Relaxed structures: I4/mmm Rb2CaH4(001) on I4/mmm Ba2SnO4(001)

4 cells of Rb2CaH4(001) on 5 of Ba2SnO4(001), with [100] along [2-10]; the film is strained by +3.9% and +3.9% in the plane and −1.4% along its normal. The learned potential PET-MAD placed the film on the substrate, for up to three pairs of terminations. DFT then relaxed up to 6 Å on each side of the interface, with the rest of the substrate held and the rest of the film rigid, and the same atoms of each slab alone.

The interface (30 Ba, 12 Ca, 48 H, 60 O, 24 Rb and 15 Sn atoms), relaxed in r2SCAN+rVV10:
189
Lattice="4.1438 8.2876 0 -8.2876 4.1438 0 0 0 53.76" pbc="T T F"
O -0.004 0.004 7.349
O -4.148 4.147 7.349
O -0.004 4.147 7.349
O -4.148 8.291 7.349
O -0.004 8.291 7.349
Ba -2.071 2.072 7.446
Ba -6.215 6.216 7.446
Ba -2.071 6.216 7.446
Ba 2.072 6.216 7.446
Ba -2.071 10.36 7.446
Sn -0.004 0.001 9.388
O -4.146 2.074 9.391
O -0.002 2.074 9.391
O -6.219 4.144 9.39
Sn -4.148 4.145 9.388
O -2.075 4.144 9.39
Sn -0.004 4.145 9.388
O 2.069 4.144 9.39
O -4.146 6.217 9.391
O -0.002 6.217 9.391
Sn -4.148 8.289 9.388
O -2.075 8.288 9.39
Sn -0.004 8.289 9.388
O 2.069 8.288 9.39
O -4.146 10.361 9.391
Ba -2.076 2.071 11.333
Ba -6.22 6.215 11.333
Ba -2.076 6.215 11.333
Ba 2.068 6.215 11.333
Ba -2.076 10.359 11.333
O -0.001 0.005 11.457
O -4.145 4.149 11.457
O -0.001 4.149 11.457
O -4.145 8.292 11.457
O -0.001 8.292 11.457
O -2.072 2.072 13.953
O -6.216 6.216 13.953
O -2.072 6.216 13.953
O 2.072 6.216 13.953
O -2.072 10.359 13.953
Ba 0 0 14.078
Ba -4.144 4.144 14.078
Ba 0 4.144 14.078
Ba -4.144 8.288 14.078
Ba 0 8.288 14.078
O -4.144 2.072 16.024
Sn -2.072 2.072 16.024
O 0 2.072 16.024
O -6.216 4.144 16.024
O -2.072 4.144 16.024
O 2.072 4.144 16.024
Sn -6.216 6.216 16.024
O -4.144 6.216 16.024
Sn -2.072 6.216 16.024
O 0 6.216 16.024
Sn 2.072 6.216 16.024
O -2.072 8.288 16.024
O 2.072 8.288 16.024
O -4.144 10.359 16.024
Sn -2.072 10.359 16.024
Ba 0 0 17.971
Ba -4.144 4.144 17.971
Ba 0 4.144 17.971
Ba -4.144 8.288 17.971
Ba 0 8.288 17.971
O -2.072 2.072 18.095
O -6.216 6.216 18.095
O -2.072 6.216 18.095
O 2.072 6.216 18.095
O -2.072 10.359 18.095
O -4.142 4.137 20.618
O -8.277 4.153 20.575
O -0.002 4.157 20.6
O -4.127 8.284 20.603
O -0.024 8.301 20.606
Ba -2.091 2.084 20.715
Ba -6.206 6.226 20.717
Ba -2.066 6.216 20.718
Ba 2.068 6.211 20.702
Ba -2.059 10.361 20.723
Sn -0.01 0.028 22.63
O 0.004 2.087 22.622
O 2.057 8.286 22.604
O -4.137 10.369 22.64
O -4.152 2.076 22.732
O -2.083 4.142 22.691
Sn -0.01 4.133 22.672
O -6.22 4.154 22.671
Sn -4.15 4.163 22.689
O -4.146 6.229 22.678
O 0.013 6.199 22.66
O -6.202 8.292 22.683
Sn -4.107 8.291 22.67
O -2.053 8.286 22.684
Sn -0.006 8.277 22.683
Ba 2.157 6.169 24.501
Ba -2.166 2 24.602
Ba -2.016 6.181 24.615
Ba -6.227 6.301 24.623
Ba -2.119 10.527 24.635
O -0.006 4.101 24.73
O -4.192 4.2 24.743
O 0.082 8.187 24.739
O -4.092 8.347 24.718
O 4.072 8.315 24.651
H -3.246 1.942 27.399
H -1.715 5.973 27.416
Rb 0.954 7.407 27.434
H -5.869 7.498 27.388
Rb -3.205 8.596 27.417
H -3.034 11.478 27.391
Rb -0.444 3.14 27.502
Rb -4.564 4.582 27.541
H 0.454 4.904 29.602
H -0.656 8.014 29.62
H 2.525 8.839 29.581
H -4.704 9.888 29.615
Ca -3.613 11.962 29.575
H -2.561 3.808 29.715
H -6.908 5.835 29.677
Ca -1.645 5.901 29.698
H -3.744 6.828 29.693
Ca -5.818 7.857 29.66
Ca 0.514 10.058 29.674
H -5.628 2.832 29.851
Rb -0.558 2.725 31.772
Rb -4.702 4.797 31.772
Rb 1.514 6.869 31.772
Rb -2.63 8.941 31.772
H -1.592 5.835 31.914
H -5.736 7.907 31.914
H 0.48 9.979 31.914
H -3.664 12.051 31.914
H -0.556 2.726 34.608
H -4.7 4.798 34.608
H 1.516 6.869 34.608
H -2.628 8.941 34.608
Rb -1.594 5.832 34.75
Rb -5.738 7.904 34.75
Rb 0.478 9.976 34.75
Rb -3.666 12.048 34.75
Ca -0.559 2.725 36.889
H -2.629 3.764 36.89
Ca -4.702 4.797 36.889
H 0.482 4.794 36.89
H -6.773 5.836 36.89
H -3.662 6.866 36.89
Ca 1.513 6.869 36.889
H -0.557 7.908 36.89
Ca -2.63 8.941 36.889
H 2.554 8.938 36.89
H -4.701 9.98 36.89
H -1.59 11.01 36.89
Rb -1.594 5.833 39.029
Rb -5.738 7.905 39.029
Rb 0.478 9.977 39.029
Rb -3.666 12.049 39.029
H -0.556 2.727 39.172
H -4.7 4.799 39.172
H 1.516 6.871 39.172
H -2.628 8.943 39.172
H -1.592 5.833 41.865
H -5.736 7.905 41.865
H 0.48 9.977 41.865
H -3.664 12.049 41.865
Rb -0.558 2.724 42.008
Rb -4.702 4.796 42.008
Rb 1.514 6.868 42.008
Rb -2.63 8.94 42.008
H -2.625 3.766 44.117
H 0.475 4.799 44.121
H -6.768 5.838 44.117
Ca -1.592 5.838 44.141
H -3.669 6.871 44.121
Ca -5.736 7.91 44.141
H -0.553 7.91 44.117
H 2.547 8.943 44.121
H -4.696 9.982 44.117
Ca 0.48 9.982 44.141
H -1.597 11.015 44.121
Ca -3.664 12.054 44.141
Rb -0.559 2.72 46.282
Rb -4.703 4.792 46.282
Rb 1.513 6.864 46.282
Rb -2.631 8.936 46.282
H -1.59 5.833 46.408
H -5.733 7.904 46.408
H 0.482 9.976 46.408
H -3.662 12.048 46.408

The strained slab of I4/mmm Rb2CaH4(001) alone (12 Ca, 48 H and 24 Rb atoms), relaxed in r2SCAN+rVV10:
84
Lattice="4.1438 8.2876 0 -8.2876 4.1438 0 0 0 33.6" pbc="T T F"
H -1.591 5.843 7.281
H -5.735 7.915 7.281
H 0.481 9.987 7.281
H -3.663 12.059 7.281
Rb -0.558 2.737 7.405
Rb -4.702 4.809 7.405
Rb 1.514 6.881 7.405
Rb -2.63 8.953 7.405
Ca -1.593 5.848 9.549
Ca -5.737 7.92 9.549
Ca 0.479 9.992 9.549
Ca -3.665 12.064 9.549
H -2.623 3.774 9.571
H 0.475 4.811 9.569
H -6.767 5.846 9.571
H -3.669 6.883 9.569
H -0.552 7.918 9.571
H 2.547 8.955 9.569
H -4.695 9.99 9.571
H -1.597 11.027 9.569
Rb -0.556 2.738 11.683
Rb -4.7 4.81 11.683
Rb 1.516 6.882 11.683
Rb -2.628 8.954 11.683
H -1.59 5.848 11.825
H -5.734 7.92 11.825
H 0.482 9.992 11.825
H -3.662 12.064 11.825
H -0.554 2.739 14.519
H -4.698 4.811 14.519
H 1.518 6.882 14.519
H -2.626 8.954 14.519
Rb -1.592 5.845 14.661
Rb -5.736 7.917 14.661
Rb 0.48 9.989 14.661
Rb -3.664 12.06 14.661
Ca -0.557 2.738 16.8
H -2.627 3.777 16.8
Ca -4.7 4.81 16.8
H 0.484 4.807 16.8
H -6.771 5.849 16.8
H -3.66 6.879 16.8
Ca 1.515 6.882 16.8
H -0.556 7.921 16.8
Ca -2.629 8.954 16.8
H 2.556 8.951 16.8
H -4.699 9.993 16.8
H -1.588 11.023 16.8
Rb -1.592 5.846 18.94
Rb -5.736 7.918 18.94
Rb 0.48 9.99 18.94
Rb -3.664 12.062 18.94
H -0.554 2.74 19.082
H -4.698 4.812 19.082
H 1.518 6.884 19.082
H -2.626 8.956 19.082
H -1.59 5.846 21.776
H -5.734 7.918 21.776
H 0.482 9.99 21.776
H -3.662 12.062 21.776
Rb -0.556 2.737 21.918
Rb -4.7 4.809 21.918
Rb 1.516 6.881 21.918
Rb -2.628 8.953 21.918
H -2.623 3.779 24.028
H 0.477 4.812 24.032
H -6.766 5.851 24.028
H -3.667 6.884 24.032
H -0.551 7.923 24.028
H 2.549 8.956 24.032
H -4.695 9.994 24.028
H -1.595 11.028 24.032
Ca -1.59 5.851 24.052
Ca -5.734 7.923 24.052
Ca 0.482 9.995 24.052
Ca -3.662 12.066 24.052
Rb -0.557 2.733 26.192
Rb -4.701 4.805 26.192
Rb 1.515 6.877 26.192
Rb -2.629 8.949 26.192
H -1.588 5.845 26.319
H -5.732 7.917 26.319
H 0.484 9.989 26.319
H -3.66 12.061 26.319
